Relaxed surfaces of Al2In2As4CdZn3S4 (P1)

Miller indices refer to the conventional cell with roughly a = 8.0 Å, b = 6.6 Å, c = 7.0 Å, alpha = 90.0°, beta = 90.6°, gamma = 90.0°. A slab's termination, or an adsorbate's site, needn't be the most stable one. Unless it was free, the lattice is the bulk crystal's, which may come from another functional.

A (100) slab (4 Al, 8 As, 2 Cd, 4 In, 8 S and 6 Zn atoms), relaxed in r2SCAN with the first 16 atoms held:
32
Lattice="6.6221 0 0 -0.0153 6.9536 0 0 0 28.6998" pbc="T T F"
In 6.606 3.952 11.3
As 5.704 6.385 11.261
Al 3.281 6.354 11.392
As 2.576 4.027 11.501
Cd 0.141 0.516 13.359
S 2.736 0.474 13.398
Zn 3.433 2.783 13.391
S 5.799 2.892 13.469
S 2.502 3.966 15.23
Zn 0.116 3.969 15.339
Zn 3.399 6.172 15.375
S 5.813 6.162 15.402
As 5.884 2.639 17.165
As 2.409 0.271 17.334
Al 6.587 0.324 17.274
In 3.287 2.737 17.348
S 2.552 4.043 7.152
S 5.84 6.269 7.319
Zn 0.378 4.336 7.718
Zn 3.633 5.925 7.842
As 5.899 2.72 9.092
Al 6.585 0.394 9.195
As 2.413 0.387 9.331
In 3.296 2.844 9.266
As 5.693 6.268 19.292
In 6.581 3.835 19.401
Al 3.268 6.279 19.436
As 2.562 3.951 19.56
Cd 0.342 0.754 20.996
Zn 3.718 2.409 20.975
S 2.769 0.374 21.394
S 5.828 2.874 21.623
